Relaxed structures: Ni2SnSb

In Ni2SnSb, every Ni atom was replaced by Co, Cu or Au. Each began in the structure of Ni2SnSb, and the atoms and the lattice relaxed within its symmetry.

Ni2SnSb (P-6m2), relaxed in AM05 (VASP):
{"group": "P-6m2", "cell": {"a": 3.912, "c": 5.023}, "sites": [["Ni", "2i", "2/3", "1/3", 0.2527], ["Sb", "1d", "1/3", "2/3", 0.5], ["Sn", "1a", 0, 0, 0]]}

Ni2SnSb (P-6m2), relaxed in OFR2 (VASP):
{"group": "P-6m2", "cell": {"a": 3.923, "c": 5.037}, "sites": [["Ni", "2i", "2/3", "1/3", 0.2526], ["Sb", "1d", "1/3", "2/3", 0.5], ["Sn", "1a", 0, 0, 0]]}

Ni2SnSb (P-6m2), relaxed in TPSS (VASP):
{"group": "P-6m2", "cell": {"a": 3.937, "c": 5.049}, "sites": [["Ni", "2i", "2/3", "1/3", 0.2524], ["Sb", "1d", "1/3", "2/3", 0.5], ["Sn", "1a", 0, 0, 0]]}

Ni2SnSb (P-6m2), relaxed in vdW-DF2 (SIESTA):
{"group": "P-6m2", "cell": {"a": 4.142, "c": 5.365}, "sites": [["Ni", "2i", "2/3", "1/3", 0.2509], ["Sb", "1d", "1/3", "2/3", 0.5], ["Sn", "1a", 0, 0, 0]]}

Cu2SnSb (P-6m2), relaxed in AM05 (VASP):
{"group": "P-6m2", "cell": {"a": 4.143, "c": 5.002}, "sites": [["Cu", "2i", "2/3", "1/3", 0.2508], ["Sb", "1d", "1/3", "2/3", 0.5], ["Sn", "1a", 0, 0, 0]]}

Cu2SnSb (P-6m2), relaxed in OFR2 (VASP):
{"group": "P-6m2", "cell": {"a": 4.146, "c": 5.02}, "sites": [["Cu", "2i", "2/3", "1/3", 0.2506], ["Sb", "1d", "1/3", "2/3", 0.5], ["Sn", "1a", 0, 0, 0]]}

Cu2SnSb (P-6m2), relaxed in TPSS (VASP):
{"group": "P-6m2", "cell": {"a": 4.175, "c": 5.035}, "sites": [["Cu", "2i", "2/3", "1/3", 0.2506], ["Sb", "1d", "1/3", "2/3", 0.5], ["Sn", "1a", 0, 0, 0]]}

Cu2SnSb (P-6m2), relaxed in vdW-DF2 (SIESTA):
{"group": "P-6m2", "cell": {"a": 4.466, "c": 5.307}, "sites": [["Cu", "2i", "2/3", "1/3", 0.2513], ["Sb", "1d", "1/3", "2/3", 0.5], ["Sn", "1a", 0, 0, 0]]}

Au2SnSb (P-6m2), relaxed in PBEsol (GPAW):
{"group": "P-6m2", "cell": {"a": 4.366, "c": 5.568}, "sites": [["Au", "2i", "2/3", "1/3", 0.2491], ["Sb", "1d", "1/3", "2/3", 0.5], ["Sn", "1a", 0, 0, 0]]}

Au2SnSb (P-6m2), relaxed in AM05 (VASP):
{"group": "P-6m2", "cell": {"a": 4.37, "c": 5.523}, "sites": [["Au", "2i", "2/3", "1/3", 0.2491], ["Sb", "1d", "1/3", "2/3", 0.5], ["Sn", "1a", 0, 0, 0]]}

Au2SnSb (P-6m2), relaxed in OFR2 (VASP):
{"group": "P-6m2", "cell": {"a": 4.369, "c": 5.557}, "sites": [["Au", "2i", "2/3", "1/3", 0.2488], ["Sb", "1d", "1/3", "2/3", 0.5], ["Sn", "1a", 0, 0, 0]]}

Au2SnSb (P-6m2), relaxed in TPSS (VASP):
{"group": "P-6m2", "cell": {"a": 4.411, "c": 5.59}, "sites": [["Au", "2i", "2/3", "1/3", 0.249], ["Sb", "1d", "1/3", "2/3", 0.5], ["Sn", "1a", 0, 0, 0]]}

Au2SnSb (P-6m2), relaxed in vdW-DF2 (SIESTA):
{"group": "P-6m2", "cell": {"a": 4.712, "c": 5.926}, "sites": [["Au", "2i", "2/3", "1/3", 0.2489], ["Sb", "1d", "1/3", "2/3", 0.5], ["Sn", "1a", 0, 0, 0]]}

Cu2SnSb (P-6m2), held on the lattice of Ni2SnSb, relaxed in r2SCAN (VASP):
{"group": "P-6m2", "cell": {"a": 3.938, "c": 5.067}, "sites": [["Cu", "2i", "2/3", "1/3", 0.2507], ["Sb", "1d", "1/3", "2/3", 0.5], ["Sn", "1a", 0, 0, 0]]}

Cu2SnSb (P-6m2), held on the lattice of Ni2SnSb, relaxed in PBEsol (GPAW):
{"group": "P-6m2", "cell": {"a": 3.914, "c": 5.028}, "sites": [["Cu", "2i", "2/3", "1/3", 0.2505], ["Sb", "1d", "1/3", "2/3", 0.5], ["Sn", "1a", 0, 0, 0]]}

Cu2SnSb (P-6m2), held on the lattice of Ni2SnSb, relaxed in AM05 (VASP):
{"group": "P-6m2", "cell": {"a": 3.912, "c": 5.023}, "sites": [["Cu", "2i", "2/3", "1/3", 0.2505], ["Sb", "1d", "1/3", "2/3", 0.5], ["Sn", "1a", 0, 0, 0]]}

Cu2SnSb (P-6m2), held on the lattice of Ni2SnSb, relaxed in OFR2 (VASP):
{"group": "P-6m2", "cell": {"a": 3.924, "c": 5.037}, "sites": [["Cu", "2i", "2/3", "1/3", 0.2502], ["Sb", "1d", "1/3", "2/3", 0.5], ["Sn", "1a", 0, 0, 0]]}

Cu2SnSb (P-6m2), held on the lattice of Ni2SnSb, relaxed in TPSS (VASP):
{"group": "P-6m2", "cell": {"a": 3.937, "c": 5.049}, "sites": [["Cu", "2i", "2/3", "1/3", 0.2503], ["Sb", "1d", "1/3", "2/3", 0.5], ["Sn", "1a", 0, 0, 0]]}

Cu2SnSb (P-6m2), held on the lattice of Ni2SnSb, relaxed in vdW-DF2 (SIESTA):
{"group": "P-6m2", "cell": {"a": 4.143, "c": 5.364}, "sites": [["Cu", "2i", "2/3", "1/3", 0.2498], ["Sb", "1d", "1/3", "2/3", 0.5], ["Sn", "1a", 0, 0, 0]]}
